Relaxed structures from a DFT study of one W atom on free-standing monolayer 1H-MoS2 with Nb in place of one Mo

They can include metastable forms and reference structures, such as a clean host or a free molecule. Learned potentials proposed many of the starting structures, and made any amorphous part.

A slab (Mo26NbS54W, net moment 3 μB), relaxed in r2SCAN+rVV10:
82
Lattice="14.2758 8.2421 0 -14.2758 8.2421 0 0 0 17" pbc="T T F"
S -4.76 4.575 6.244
S 4.758 4.575 6.244
S 7.931 4.578 6.241
S -6.345 7.323 6.237
S -3.174 7.328 6.236
S -0.001 7.32 6.243
S 3.171 7.328 6.236
S 6.343 7.323 6.237
S -7.935 10.073 6.245
S -4.763 10.072 6.235
S -1.586 10.072 6.243
S 1.584 10.072 6.243
S 4.761 10.072 6.235
S 7.933 10.073 6.245
S -3.175 12.813 6.249
S 3.173 12.813 6.249
S 6.343 12.821 6.241
S 3.172 1.83 6.268
S -0.001 1.865 6.283
S -1.592 4.579 6.257
S 1.59 4.579 6.257
S -12.666 7.312 6.28
S -9.513 7.328 6.252
S 9.511 7.328 6.252
S 12.664 7.312 6.28
S 11.102 10.072 6.268
S -0.001 12.818 6.263
Nb -0.001 0.005 7.842
Mo -4.767 2.751 7.811
Mo -1.618 2.767 7.835
Mo 1.616 2.767 7.835
Mo 4.764 2.751 7.811
Mo -6.346 5.494 7.796
Mo -3.181 5.507 7.801
Mo -0.001 5.499 7.81
Mo 3.179 5.507 7.801
Mo 6.343 5.494 7.796
Mo 9.51 5.49 7.805
Mo -11.069 8.245 7.832
Mo -7.92 8.239 7.802
Mo -4.761 8.242 7.792
Mo -1.589 8.241 7.797
Mo 1.586 8.241 7.797
Mo 4.758 8.242 7.792
Mo 7.918 8.239 7.801
Mo 11.066 8.245 7.832
Mo -6.346 10.987 7.796
Mo -3.182 10.978 7.799
Mo -0.001 10.979 7.808
Mo 3.18 10.978 7.799
Mo 6.343 10.987 7.796
Mo -1.599 13.701 7.823
Mo 1.596 13.701 7.824
Mo 4.764 13.732 7.805
S -4.767 4.588 9.359
S -1.607 4.617 9.369
S 1.605 4.617 9.369
S 4.764 4.588 9.359
S 7.924 4.574 9.355
S -9.479 7.316 9.371
S -6.336 7.323 9.354
S -3.178 7.336 9.354
S -0.001 7.334 9.358
S 3.176 7.336 9.354
S 6.334 7.323 9.354
S 9.477 7.316 9.371
S -11.077 10.08 9.381
S -7.92 10.073 9.358
S -4.766 10.066 9.353
S -1.593 10.063 9.357
S 1.591 10.064 9.357
S 4.764 10.066 9.353
S 7.918 10.073 9.358
S 11.075 10.08 9.381
S -3.197 12.791 9.366
S -0.001 12.795 9.373
S 3.195 12.79 9.366
S 6.35 12.816 9.355
S -0.001 1.982 9.477
S -1.684 15.507 9.462
S 1.683 15.506 9.461
W 0.001 0.086 10.765

A slab (Mo26NbS54W, net moment 3 μB), relaxed in r2SCAN+rVV10:
82
Lattice="14.2758 8.2421 0 -14.2758 8.2421 0 0 0 17" pbc="T T F"
S 4.762 10.074 6.248
S 3.177 12.817 6.25
S -3.164 1.837 6.335
S 3.166 1.84 6.277
S -0.005 1.879 6.312
S -7.927 4.582 6.256
S -4.757 4.582 6.279
S -1.589 4.572 6.326
S 1.589 4.593 6.279
S 4.755 4.585 6.258
S 7.927 4.577 6.251
S -12.667 7.313 6.254
S -9.515 7.329 6.256
S -6.344 7.323 6.257
S -3.175 7.32 6.268
S 0 7.323 6.269
S 3.173 7.331 6.257
S 6.348 7.329 6.255
S 9.515 7.326 6.274
S 12.65 7.311 6.267
S -7.934 10.073 6.251
S -4.763 10.069 6.251
S -1.59 10.068 6.258
S 1.584 10.076 6.251
S 7.936 10.078 6.268
S -3.18 12.813 6.26
S -0.007 12.823 6.264
Mo -4.785 2.764 7.845
Mo 4.768 2.752 7.815
Mo -9.515 5.493 7.81
Mo -6.352 5.499 7.825
Mo -3.193 5.513 7.847
Mo 0.019 5.516 7.848
Mo 3.181 5.511 7.825
Mo 6.344 5.496 7.811
Mo -11.085 8.243 7.825
Mo -7.928 8.242 7.81
Mo -4.764 8.246 7.816
Mo -1.588 8.245 7.822
Mo 4.761 8.247 7.809
Mo 7.922 8.24 7.823
Mo 1.59 8.253 7.815
Mo -6.349 10.986 7.806
Mo -3.182 10.981 7.812
Mo -0.002 10.987 7.812
Mo 3.177 10.987 7.805
Mo 6.338 10.991 7.813
Mo -4.77 13.724 7.818
Mo -1.601 13.716 7.83
Mo 1.598 13.716 7.816
Mo -1.591 2.758 7.871
Mo 1.617 2.787 7.852
Mo 11.079 8.219 7.861
Nb -0.002 16.46 7.854
S -4.783 4.597 9.396
S 1.615 4.615 9.4
S 4.77 4.585 9.373
S -9.503 7.321 9.372
S -6.351 7.335 9.374
S 3.18 7.346 9.373
S 6.336 7.324 9.371
S 9.478 7.293 9.389
S -3.184 7.358 9.386
S 0.011 7.361 9.385
S -11.064 10.074 9.382
S -7.925 10.072 9.367
S -4.768 10.076 9.369
S -1.589 10.078 9.371
S 1.59 10.083 9.366
S 4.754 10.075 9.366
S 7.895 10.071 9.382
S -6.356 12.81 9.368
S -3.189 12.799 9.377
S 0.004 12.81 9.371
S 3.183 12.807 9.368
S 6.334 12.821 9.372
S -1.624 15.522 9.42
S 1.642 15.522 9.404
S 0.116 1.814 9.505
S -1.587 4.676 9.483
S 10.991 10.025 9.486
W -1.586 2.687 10.752

A slab (Mo26NbS54W, net moment 3 μB), relaxed in r2SCAN+rVV10:
82
Lattice="14.2758 8.2421 0 -14.2758 8.2421 0 0 0 17" pbc="T T F"
S -3.174 1.834 6.33
S 3.171 1.834 6.33
S -7.944 4.587 6.307
S -4.76 4.582 6.295
S -1.585 4.567 6.315
S 1.583 4.567 6.315
S 4.758 4.582 6.295
S 7.942 4.587 6.307
S -9.508 7.33 6.321
S -6.334 7.33 6.29
S -3.167 7.325 6.295
S -0.001 7.32 6.305
S 3.164 7.325 6.295
S 6.331 7.33 6.29
S 9.505 7.33 6.321
S -7.923 10.08 6.298
S -4.744 10.085 6.308
S -1.582 10.078 6.329
S 1.58 10.078 6.329
S 4.742 10.085 6.308
S 7.92 10.08 6.298
S -0.001 1.819 6.364
S -3.147 12.835 6.367
S -0.001 12.835 6.437
S 3.145 12.835 6.367
S -1.609 15.549 6.417
S 1.607 15.549 6.417
Mo -4.774 2.761 7.861
Mo -1.601 2.764 7.9
Mo 1.599 2.764 7.9
Mo 4.772 2.761 7.861
Mo -9.505 5.496 7.89
Mo -6.342 5.5 7.851
Mo -3.176 5.499 7.856
Mo -0.001 5.494 7.867
Mo 3.174 5.499 7.856
Mo 6.34 5.5 7.851
Mo 9.502 5.496 7.89
Mo -7.904 8.246 7.857
Mo -4.752 8.242 7.852
Mo -1.59 8.23 7.865
Mo 1.588 8.23 7.865
Mo 4.75 8.242 7.852
Mo 7.902 8.246 7.857
Mo -11.037 8.271 7.902
Mo 11.035 8.271 7.903
Mo -0.001 10.942 7.907
Mo -6.341 10.993 7.859
Mo -3.178 10.982 7.893
Mo 3.176 10.982 7.893
Mo 6.339 10.993 7.859
Nb -0.001 0.006 7.999
Mo -1.621 13.713 7.981
Mo 1.619 13.713 7.981
S -3.214 1.875 9.441
S 3.212 1.875 9.441
S -7.909 4.576 9.422
S -4.766 4.592 9.412
S -1.597 4.605 9.431
S 1.595 4.605 9.431
S 4.764 4.592 9.412
S 7.907 4.576 9.422
S -9.445 7.336 9.438
S -6.326 7.327 9.41
S -3.179 7.32 9.415
S -0.001 7.318 9.421
S 3.176 7.32 9.415
S 6.324 7.327 9.41
S 9.442 7.336 9.438
S -1.607 10.027 9.443
S 1.604 10.027 9.443
S -7.917 10.08 9.414
S -4.773 10.06 9.424
S 4.771 10.06 9.424
S 7.915 10.08 9.414
S -0.001 1.919 9.51
S -3.233 12.787 9.483
S 3.231 12.787 9.483
S -12.504 7.359 9.585
S 12.502 7.359 9.585
S -0.001 12.694 9.583
W -0.001 14.697 10.71

A slab (Mo26NbS54W, net moment 3 μB), relaxed in r2SCAN+rVV10:
82
Lattice="14.2758 8.2421 0 -14.2758 8.2421 0 0 0 17" pbc="T T F"
S -6.341 7.303 6.243
S -3.171 7.308 6.246
S 3.168 7.308 6.246
S 6.337 7.303 6.243
S -4.761 10.052 6.245
S 4.758 10.052 6.245
S 7.929 10.054 6.25
S -6.345 12.801 6.249
S 6.342 12.801 6.249
S -0.002 1.836 6.288
S -4.759 4.556 6.252
S -1.592 4.56 6.259
S 1.589 4.561 6.259
S 4.756 4.556 6.252
S -9.509 7.306 6.258
S -0.001 7.304 6.251
S 9.506 7.307 6.258
S -11.103 10.056 6.271
S -7.932 10.054 6.25
S -1.584 10.056 6.256
S 1.581 10.056 6.256
S 11.1 10.056 6.271
S -3.173 12.795 6.264
S -0.001 12.804 6.282
S 3.17 12.795 6.265
S -1.619 15.53 6.287
S 1.616 15.53 6.287
Mo -1.611 2.752 7.835
Mo 1.607 2.752 7.835
Mo -6.345 5.475 7.804
Mo -3.177 5.485 7.809
Mo -0.001 5.48 7.814
Mo 3.174 5.485 7.809
Mo 6.342 5.475 7.804
Mo -11.064 8.234 7.832
Mo -7.915 8.22 7.806
Mo -4.758 8.22 7.801
Mo -1.588 8.222 7.807
Mo 1.585 8.222 7.807
Mo 4.755 8.22 7.801
Mo 7.912 8.22 7.806
Mo 11.061 8.234 7.832
Mo -9.51 10.973 7.816
Mo -6.345 10.967 7.804
Mo -3.182 10.958 7.811
Mo -0.002 10.963 7.824
Mo 3.179 10.958 7.812
Mo 6.342 10.967 7.804
Mo 9.507 10.973 7.816
Mo -4.768 13.712 7.815
Mo -1.601 13.684 7.846
Mo 1.598 13.684 7.846
Mo 4.765 13.712 7.815
Nb -0.002 16.453 7.844
S -4.765 4.567 9.365
S -1.599 4.591 9.377
S 1.596 4.591 9.377
S 4.762 4.567 9.365
S -9.475 7.302 9.373
S -6.335 7.303 9.361
S -3.176 7.313 9.363
S -0.002 7.311 9.366
S 3.173 7.313 9.363
S 6.332 7.303 9.361
S 9.472 7.302 9.373
S -4.768 10.044 9.363
S -1.594 10.043 9.37
S 1.59 10.043 9.37
S 4.765 10.044 9.363
S -11.083 10.068 9.382
S -7.921 10.052 9.365
S 7.917 10.052 9.365
S 11.08 10.068 9.382
S -6.355 12.796 9.364
S -3.203 12.767 9.38
S -0.001 12.778 9.391
S 3.2 12.767 9.38
S 6.352 12.796 9.364
S -0.002 1.909 9.471
S -1.718 15.488 9.476
S 1.713 15.489 9.475
W -0.005 16.37 10.757

A slab (Mo26NbS54W, net moment 3 μB), relaxed in r2SCAN+rVV10:
82
Lattice="14.2758 8.2421 0 -14.2758 8.2421 0 0 0 17" pbc="T T F"
S -0.001 2.063 6.61
S -7.899 4.577 6.823
S -4.723 4.596 6.825
S -1.588 4.602 6.844
S 1.586 4.602 6.844
S 4.721 4.596 6.825
S 7.897 4.577 6.824
S -12.416 7.203 6.774
S 12.415 7.203 6.775
S -9.414 7.315 6.833
S -6.266 7.327 6.811
S 6.264 7.327 6.811
S 9.412 7.315 6.833
S -11.056 10.059 6.823
S -7.905 10.091 6.809
S 7.903 10.091 6.81
S 11.054 10.059 6.823
S -3.112 7.356 6.87
S -0.001 7.358 6.9
S 3.11 7.356 6.87
S -4.723 10.084 6.86
S 4.721 10.084 6.86
S -3.198 12.809 6.908
S 3.196 12.81 6.908
S -1.528 10.143 6.952
S 1.526 10.143 6.951
S -0.001 12.955 7.101
Nb 0 16.458 7.798
Mo -1.621 2.718 8.345
Mo 1.619 2.718 8.345
Mo -4.775 2.759 8.374
Mo 4.773 2.759 8.374
Mo -9.437 5.481 8.412
Mo -6.305 5.497 8.377
Mo -3.152 5.504 8.409
Mo -0.001 5.487 8.419
Mo 3.15 5.504 8.408
Mo 6.303 5.497 8.377
Mo 9.435 5.481 8.413
Mo -10.954 8.246 8.416
Mo -4.721 8.243 8.405
Mo 4.719 8.243 8.404
Mo 10.952 8.247 8.416
Mo -7.838 8.25 8.36
Mo 7.836 8.25 8.361
Mo -6.349 10.996 8.387
Mo 6.346 10.996 8.387
Mo -1.569 8.268 8.469
Mo 1.566 8.268 8.469
Mo -3.186 10.991 8.462
Mo 3.183 10.991 8.462
Mo -0.001 11.07 8.553
Mo -1.78 13.784 8.588
Mo 1.778 13.785 8.589
S -0.001 1.528 9.765
S 3.204 1.848 9.93
S -1.581 4.519 9.943
S 1.578 4.519 9.943
S -4.745 4.578 9.945
S 4.743 4.578 9.945
S -9.327 7.34 9.936
S -6.293 7.32 9.942
S 6.291 7.32 9.942
S 9.325 7.34 9.937
S -7.917 10.078 9.93
S 7.915 10.078 9.93
S 11.07 10.091 9.93
S -7.86 4.571 9.954
S 7.858 4.571 9.954
S -3.162 7.321 9.987
S -0.001 7.304 10.012
S 3.159 7.32 9.987
S -4.79 10.059 9.973
S 4.788 10.059 9.972
S -3.331 12.766 10.046
S 3.329 12.767 10.045
W 0 15.556 10.032
S -1.598 10.096 10.051
S 1.596 10.096 10.051
S -0.002 13.021 10.169
S -12.028 7.193 10.39
S 12.028 7.193 10.388

A slab (Mo26NbS54W, net moment 3 μB), relaxed in r2SCAN+rVV10:
82
Lattice="14.2758 8.2421 0 -14.2758 8.2421 0 0 0 17" pbc="T T F"
S -0.021 2.191 6.821
S 3.089 1.841 6.948
S -7.865 4.55 6.934
S 7.859 4.537 6.947
S -4.739 4.627 6.937
S 4.734 4.566 6.936
S 1.591 4.713 6.935
S -1.61 4.758 6.927
S -9.587 7.308 6.946
S -6.425 7.291 6.937
S 3.239 7.322 6.934
S 6.395 7.295 6.939
S 9.555 7.313 6.946
S -3.201 7.42 6.944
S -0.01 7.431 6.946
S 12.695 7.54 6.898
S -8.067 10.035 6.931
S -5.023 9.962 6.854
S 1.794 9.986 6.865
S 4.895 10.014 6.927
S 8.001 10.062 6.94
S -3.367 12.691 6.916
S 0.194 12.723 6.905
S 3.382 12.704 6.862
S -3.15 1.934 6.954
S -1.611 10.234 7.014
S 1.474 15.486 7.01
Nb -0.077 0.523 8.5
Mo 4.674 2.737 8.499
Mo -4.731 2.802 8.5
Mo 1.575 2.91 8.499
Mo -1.594 2.972 8.5
Mo -6.337 5.486 8.499
Mo 3.194 5.533 8.499
Mo 6.317 5.467 8.499
Mo 9.436 5.477 8.501
Mo -3.192 5.606 8.5
Mo -0.007 5.622 8.5
Mo -11.17 8.245 8.499
Mo -8.014 8.213 8.499
Mo -4.869 8.223 8.501
Mo 1.664 8.241 8.5
Mo 4.834 8.214 8.499
Mo 7.975 8.224 8.499
Mo -1.612 8.326 8.501
Mo 11.081 8.332 8.5
Mo -3.626 10.823 8.502
Mo 0.369 10.834 8.5
Mo -6.5 10.918 8.5
Mo 3.336 10.91 8.499
Mo 6.428 10.962 8.498
Mo -1.656 12.282 8.502
Mo 1.929 13.505 8.499
Mo 4.828 13.692 8.498
W -0.364 14.528 8.501
S -3.15 1.934 10.046
S -1.609 10.235 9.989
S 1.475 15.486 9.989
S 3.09 1.84 10.05
S -7.866 4.549 10.063
S 7.858 4.538 10.053
S -4.74 4.627 10.062
S 4.734 4.566 10.062
S 1.591 4.713 10.064
S -1.61 4.758 10.073
S -9.587 7.308 10.051
S -6.426 7.29 10.062
S 3.239 7.322 10.064
S 6.394 7.295 10.059
S 9.554 7.314 10.055
S -3.201 7.419 10.058
S -0.009 7.431 10.055
S 12.695 7.54 10.104
S -8.068 10.035 10.067
S -5.024 9.961 10.148
S 1.795 9.986 10.134
S 4.895 10.014 10.07
S 8 10.062 10.058
S -3.368 12.691 10.087
S 0.196 12.723 10.096
S 3.382 12.704 10.135
S -0.02 2.191 10.179

A slab (Mo26NbS54W, net moment 3 μB), relaxed in r2SCAN+rVV10:
82
Lattice="14.2758 8.2421 0 -14.2758 8.2421 0 0 0 17" pbc="T T F"
S -0.164 2.403 6.502
S 2.058 15.175 6.683
S 4.703 4.582 6.921
S 1.557 4.8 6.865
S -9.354 7.232 6.945
S -11.241 9.96 6.867
S -7.947 10.051 6.929
S -4.749 4.591 7.008
S 7.9 4.568 6.974
S -1.671 4.732 6.972
S -6.289 7.308 6.993
S 6.308 7.315 6.969
S 9.508 7.306 7.028
S -3.163 7.383 7.038
S -0.038 7.434 7.03
S 3.131 7.398 7.003
S 4.762 10.045 7.021
S 11.025 10.037 6.971
S -4.764 10.073 7.02
S 7.917 10.057 6.995
S 3.269 12.682 7.025
S 6.402 12.769 6.996
S -1.582 10.142 7.099
S 1.533 10.125 7.084
S -3.212 12.815 7.054
S -0.046 12.895 7.195
S -1.457 15.602 7.332
Nb 0.673 0.413 7.403
Mo 1.494 2.951 8.317
Mo 4.687 2.713 8.429
Mo -1.672 2.81 8.415
Mo 3.131 5.527 8.503
Mo 6.286 5.468 8.503
Mo -0.022 5.567 8.525
Mo -10.974 8.07 8.456
Mo -7.884 8.229 8.519
Mo 7.882 8.217 8.543
Mo -6.402 10.978 8.525
Mo -6.323 5.479 8.564
Mo -3.191 5.543 8.583
Mo 9.443 5.463 8.586
Mo -4.762 8.247 8.581
Mo 4.749 8.221 8.559
Mo -1.606 8.291 8.626
Mo 1.559 8.278 8.606
Mo 11.009 8.272 8.639
Mo 3.202 10.928 8.615
Mo -3.231 10.994 8.622
Mo 6.362 10.959 8.57
Mo 9.501 10.989 8.552
Mo 1.794 13.672 8.629
Mo 4.851 13.667 8.562
Mo -0.015 11.043 8.678
Mo -1.8 13.695 8.761
W 0.012 15.642 9.493
S 0.023 1.581 9.633
S 3.043 1.813 9.886
S 4.688 4.513 10.021
S -8.029 10.081 10.04
S -3.167 1.89 10.099
S 7.82 4.547 10.094
S -4.758 4.573 10.127
S -1.577 4.559 10.068
S 1.547 4.582 10.051
S -9.397 7.294 10.092
S -6.34 7.321 10.115
S 3.16 7.306 10.114
S 6.306 7.269 10.094
S 9.382 7.314 10.131
S 4.799 10.013 10.146
S 7.932 10.043 10.114
S -4.852 10.065 10.131
S 6.405 12.78 10.136
S -3.192 7.347 10.165
S -0.018 7.336 10.152
S -1.623 10.11 10.201
S 1.582 10.081 10.198
S -3.368 12.74 10.242
S 3.315 12.714 10.176
S 0.019 12.978 10.218
S -12.201 7.125 10.379
S 12.223 7.217 10.498

A slab (Mo26NbS54W, net moment 3 μB), relaxed in r2SCAN+rVV10:
82
Lattice="14.2758 8.2421 0 -14.2758 8.2421 0 0 0 17" pbc="T T F"
S -3.159 1.89 5.933
S 0.056 12.805 5.933
S -0.003 1.808 6.007
S 3.163 1.827 6.015
S -7.934 4.58 5.987
S -4.765 4.595 5.976
S -1.581 4.59 5.986
S 1.585 4.569 6.002
S 4.754 4.575 6.009
S 7.917 4.571 6.007
S -9.526 7.331 6.002
S -6.352 7.33 5.995
S -3.18 7.331 5.986
S -0.001 7.324 5.987
S 3.171 7.319 5.994
S 6.34 7.331 6.004
S 9.46 7.297 5.966
S 12.637 7.296 5.955
S -7.937 10.072 6.009
S -4.757 10.069 6.004
S -1.604 10.07 5.981
S 1.596 10.061 5.976
S 4.758 10.066 5.986
S 7.918 10.061 5.981
S -3.226 12.788 5.967
S 3.184 12.821 5.986
S 1.564 15.578 6.007
Mo -4.764 2.754 7.517
Mo -1.596 2.76 7.542
Mo -9.515 5.492 7.549
Mo -6.346 5.494 7.544
Mo -3.176 5.501 7.538
Mo -0.002 5.499 7.549
Mo -1.59 8.241 7.542
Mo 1.584 8.242 7.544
Mo 11.032 8.274 7.456
Mo 0.003 10.982 7.517
Mo 3.176 10.984 7.538
Mo 6.341 10.988 7.542
Mo -1.595 13.66 7.458
Mo 1.591 13.723 7.542
Mo 1.582 2.747 7.568
Mo 4.753 2.745 7.567
Mo 3.166 5.496 7.559
Mo 6.34 5.496 7.565
Mo 9.499 5.485 7.558
Mo -11.106 8.24 7.568
Mo -7.934 8.237 7.559
Mo -4.762 8.237 7.554
Mo 4.751 8.243 7.554
Nb 14.195 8.196 7.609
Mo 7.928 8.251 7.555
Mo -6.346 10.986 7.565
Mo -3.166 10.984 7.556
S 3.164 1.827 9.124
S -0.03 1.855 9.137
S -4.757 4.572 9.091
S -1.594 4.589 9.099
S 1.577 4.584 9.116
S 4.75 4.581 9.119
S 7.916 4.571 9.119
S -9.518 7.317 9.116
S -6.346 7.316 9.11
S -3.171 7.322 9.103
S -0.003 7.33 9.101
S 3.162 7.331 9.109
S 6.336 7.337 9.111
S -7.934 10.066 9.119
S -4.754 10.062 9.112
S -1.569 10.066 9.094
S 1.581 10.079 9.091
S 4.755 10.078 9.103
S 7.932 10.093 9.093
S 11.102 10.071 9.062
S -0.003 12.821 9.062
S 3.177 12.81 9.099
S 6.346 12.818 9.101
S 1.591 15.532 9.137
S 9.521 7.297 9.189
S -3.197 12.841 9.191
W 11.892 6.868 9.473
S -1.158 15.813 11.067

A slab (Mo26NbS54W, net moment 3 μB), relaxed in r2SCAN+rVV10:
82
Lattice="14.2758 8.2421 0 -14.2758 8.2421 0 0 0 17" pbc="T T F"
S 9.127 7.098 6.459
S -1.3 15.462 6.533
S -6.547 12.637 6.629
S -4.767 10.028 6.701
S -1.512 10.069 6.74
S -3.116 12.829 6.686
S 4.667 4.519 6.769
S 1.573 4.566 6.837
S -6.359 7.29 6.81
S -3.14 7.331 6.796
S 0.044 7.339 6.796
S 3.188 7.325 6.822
S 6.251 7.296 6.777
S -11.166 10.023 6.847
S -8.026 9.969 6.757
S 1.689 10.066 6.829
S 0.158 12.744 6.756
S -0.065 1.912 6.922
S -4.714 4.611 6.898
S -1.596 4.567 6.93
S -9.526 7.245 6.855
S -12.614 7.287 6.853
S 4.872 10.088 6.9
S 6.394 12.747 6.922
S 3.251 12.78 6.878
S 8.094 10.1 7.022
S 11.082 9.865 7.431
W 11.018 7.316 7.722
Mo -4.973 13.534 8.137
Mo -3.161 10.973 8.232
Mo 6.273 5.406 8.293
Mo -4.75 8.26 8.316
Mo -1.551 8.279 8.329
Mo -9.555 10.944 8.348
Mo -6.408 10.895 8.256
Mo 0.061 10.973 8.347
Mo -1.416 13.659 8.262
Mo 1.586 2.761 8.435
Mo -6.324 5.532 8.435
Mo 3.164 5.482 8.371
Mo -3.155 5.596 8.444
Mo 0.035 5.556 8.394
Mo 7.864 8.07 8.361
Mo -11.08 8.206 8.422
Mo -7.949 8.204 8.366
Mo 1.62 8.247 8.374
Mo 4.771 8.218 8.398
Nb -14.256 8.25 8.402
Mo 3.244 10.963 8.435
Mo 1.634 13.679 8.408
Mo 6.443 10.946 8.502
Mo 4.8 13.694 8.454
Mo -1.538 2.879 8.635
Mo -4.689 3.019 8.653
Mo 10.467 8.876 9.535
S -3.194 12.804 9.713
S 12.522 7.335 9.829
S -4.751 10.105 9.817
S -6.426 12.673 9.822
S 4.741 4.53 9.901
S 9.275 6.923 9.874
S 6.299 7.205 9.922
S 3.178 7.308 9.94
S -6.331 7.404 9.927
S 0.021 7.4 9.925
S -3.149 7.463 9.92
S -7.947 10.04 9.884
S -1.6 10.119 9.853
S 1.612 10.059 9.943
S 0.026 12.776 9.942
S -7.876 4.562 10.021
S 1.608 4.614 9.96
S -1.499 4.816 10.027
S -9.489 7.306 9.979
S 4.82 10.023 10.005
S -11.088 10.057 9.958
S 3.205 12.785 9.998
S 1.611 15.522 9.982
S 0.062 1.853 10.066
S -4.76 4.862 10.096
S 8.169 9.871 10.078
S -3.03 2.54 10.541

A slab (Mo26NbS54W, net moment 3 μB), relaxed in r2SCAN+rVV10:
82
Lattice="14.2758 8.2421 0 -14.2758 8.2421 0 0 0 17" pbc="T T F"
S -0.944 15.365 6.566
S 8.889 7.165 6.678
S -3.191 13.012 6.911
W 11.129 7.37 7.039
S -4.777 10.086 7.04
S -1.575 10.088 7.04
S 0.139 12.75 7.05
S 0.023 1.898 7.117
S -4.752 4.532 7.142
S 7.78 4.516 7.053
S -7.918 4.572 7.141
S -1.591 4.55 7.141
S 1.579 4.594 7.146
S 4.693 4.574 7.139
S -12.5 7.32 7.123
S -9.469 7.317 7.144
S -6.338 7.317 7.104
S -3.172 7.31 7.08
S -0.003 7.328 7.11
S -7.965 10.055 7.12
S 1.617 10.058 7.124
S 7.909 10.084 7.147
S 3.24 12.803 7.131
S 3.181 1.837 7.157
S 3.133 7.327 7.155
S 6.179 7.338 7.154
S 4.749 10.074 7.158
S 11.116 9.815 7.304
Mo 9.349 5.534 8.505
Mo -3.178 11.057 8.535
Mo -1.437 13.773 8.487
Nb -14.211 8.242 8.632
Mo -4.743 8.263 8.623
Mo -1.604 8.268 8.626
Mo -6.357 10.985 8.632
Mo 0.004 10.985 8.634
Mo -1.566 2.744 8.729
Mo 1.598 2.771 8.707
Mo 4.753 2.753 8.702
Mo -9.482 5.491 8.708
Mo -6.326 5.499 8.679
Mo -3.173 5.497 8.67
Mo -0.017 5.514 8.686
Mo 3.141 5.505 8.717
Mo 6.277 5.481 8.679
Mo -11.019 8.248 8.717
Mo -7.897 8.236 8.686
Mo 1.558 8.247 8.693
Mo 7.835 8.232 8.656
Mo 4.688 8.253 8.731
Mo 3.18 10.993 8.704
Mo 6.338 10.991 8.709
Mo 9.493 10.963 8.729
Mo 1.654 13.71 8.664
Mo 11.089 8.268 9.202
S -3.172 12.928 10
S -4.704 10.133 10.142
S -1.649 10.138 10.145
S -4.759 4.6 10.241
S -1.589 4.612 10.247
S -12.615 7.311 10.24
S -6.291 7.349 10.221
S 6.284 7.319 10.249
S -3.174 7.359 10.195
S -0.054 7.361 10.227
S -7.901 10.078 10.23
S 1.553 10.089 10.235
S -6.356 12.812 10.181
S 0.005 12.823 10.168
S 0.027 1.842 10.271
S 3.186 1.844 10.269
S -7.897 4.587 10.259
S 1.556 4.599 10.265
S 4.733 4.577 10.267
S 9.33 7.213 10.28
S -9.452 7.323 10.272
S 3.112 7.333 10.283
S 7.902 10.049 10.257
S 4.744 10.091 10.28
S 3.197 12.82 10.261
S -1.442 15.45 10.295
S -3.176 2.041 10.434

A slab (Mo26NbS54W, net moment 3 μB), relaxed in r2SCAN+rVV10:
82
Lattice="14.2758 8.2421 0 -14.2758 8.2421 0 0 0 17" pbc="T T F"
S -3.14 2.19 6.748
S -1.336 15.397 6.723
S 9.193 7.122 6.761
S -7.92 4.574 6.944
S 1.594 4.599 6.94
S 4.731 4.562 6.939
S -1.553 4.681 6.946
S -12.596 7.296 6.934
S -9.491 7.31 6.942
S -6.341 7.338 6.94
S 3.153 7.328 6.939
S 6.261 7.305 6.945
S -3.17 7.361 6.938
S 0.007 7.364 6.94
S -7.954 10.049 6.939
S -11.103 10.07 6.945
S -4.765 10.067 6.942
S -1.583 10.079 6.944
S 1.607 10.075 6.942
S 4.768 10.073 6.943
S -6.407 12.745 6.947
S 3.202 12.804 6.94
S 0.013 1.886 6.957
S -4.771 4.642 6.953
S 7.941 10.067 6.976
S -3.182 12.799 6.971
S 0.037 12.777 6.959
W 11.059 8.249 7.384
Mo -4.736 2.813 8.506
Mo 1.607 2.775 8.505
Mo -1.569 2.869 8.506
Mo -6.349 5.522 8.503
Mo 0.025 5.548 8.502
Mo 3.164 5.502 8.502
Mo 6.297 5.464 8.501
Mo -3.165 5.554 8.504
Nb -14.215 8.212 8.51
Mo -11.056 8.237 8.504
Mo -7.925 8.231 8.503
Mo 4.722 8.238 8.502
Mo 7.851 8.191 8.503
Mo -4.758 8.251 8.503
Mo -1.585 8.262 8.503
Mo 1.59 8.256 8.503
Mo -6.376 10.946 8.501
Mo -9.529 10.979 8.502
Mo -3.179 10.977 8.504
Mo 0.021 10.968 8.504
Mo 3.193 10.985 8.504
Mo 6.353 10.987 8.504
Mo -4.833 13.665 8.503
Mo -1.55 13.698 8.508
Mo 1.633 13.705 8.505
Mo 4.777 13.724 8.504
Mo 11.058 8.249 9.622
S 7.942 10.064 10.032
S -3.185 12.801 10.039
S 0.014 1.887 10.057
S -7.919 4.574 10.063
S -4.773 4.643 10.056
S 1.595 4.601 10.066
S 4.731 4.563 10.065
S -1.55 4.683 10.062
S -12.591 7.297 10.078
S -9.49 7.311 10.065
S -6.341 7.339 10.066
S 3.154 7.328 10.065
S 6.26 7.306 10.058
S -3.17 7.361 10.069
S 0.008 7.364 10.065
S -7.953 10.05 10.065
S -11.101 10.071 10.062
S -4.767 10.067 10.063
S -1.583 10.079 10.064
S 1.607 10.073 10.065
S 4.768 10.071 10.062
S -6.407 12.744 10.057
S 0.038 12.775 10.053
S 3.203 12.803 10.069
S -3.137 2.2 10.246
S 9.185 7.116 10.224
S -1.324 15.394 10.277
